Relaxed point defects in PtS (P42/m)

Each is one defect in a periodic cell, named by the atoms that it adds and removes. Nearby atoms may have rearranged, and its site needn't be the most stable one. Unless it was free, the lattice is the bulk crystal's, which may come from another functional.

One S vacancy (Pt32S31), relaxed in HSE06:
63
Lattice="6.4319 6.4319 -6.5982 6.4319 -6.4319 -6.5982 -12.8639 -12.8639 0" pbc="T T T"
Pt -0.001 -12.784 -11.657
S 7.678 -4.456 -11.691
S 1.967 -7.691 -11.41
S 4.457 -5.191 -11.384
S 8.401 -1.246 -11.389
S 10.891 1.26 -11.413
Pt -3.206 -12.865 -9.904
Pt -1.605 -9.859 -9.886
Pt 1.609 -9.452 -9.935
Pt 3.211 -6.453 -9.907
Pt 4.817 -3.431 -9.864
Pt 8.067 -3.025 -9.873
S -4.443 -14.106 -8.399
S -1.97 -11.633 -8.399
S 1.964 -7.701 -8.435
S 4.452 -5.206 -8.397
Pt -0.009 -6.438 -8.257
Pt 6.443 -0.029 -8.214
S 1.241 -10.875 -8.103
S -1.241 -8.418 -8.084
S 1.242 -4.45 -8.11
S 7.667 1.969 -8.09
S 7.678 -4.47 -8.047
S 5.271 -2.058 -8.009
Pt -3.021 -14.517 -6.598
Pt -3.411 -11.228 -6.595
Pt 0.001 -9.645 -6.586
Pt -3.019 -8.069 -6.591
Pt 3.405 -8.08 -6.611
Pt -3.465 -4.767 -6.61
Pt 3.013 -4.787 -6.603
Pt 0.002 -3.217 -6.602
Pt 3.465 -1.682 -6.573
Pt 3.022 1.649 -6.598
Pt 6.433 3.229 -6.6
Pt -6.325 -16.192 -6.479
S -7.627 -14.871 -5.068
S -5.19 -10.872 -5.103
S -7.659 -8.364 -5.114
S -1.245 -8.41 -5.08
S 1.236 -4.456 -5.103
S -1.239 -1.983 -5.1
Pt -6.426 -12.858 -4.944
Pt -0.016 -6.427 -4.942
Pt 0.008 -0.005 -4.941
S -4.474 -7.62 -4.824
S -2.008 -5.163 -4.804
S 1.996 -1.249 -4.793
S 4.458 1.257 -4.791
Pt -9.641 -12.859 -3.295
Pt -8.073 -9.812 -3.298
Pt -4.796 -9.425 -3.311
Pt -3.252 -6.396 -3.309
Pt -1.645 -3.416 -3.299
Pt 1.643 -3.025 -3.297
S -10.877 -14.111 -1.801
S -8.434 -11.602 -1.792
S -4.431 -7.673 -1.792
S -1.977 -5.203 -1.799
Pt -6.421 -6.433 -1.643
Pt 0.009 0 -1.623
S -7.667 -8.403 -1.491
S -1.246 -1.976 -1.5
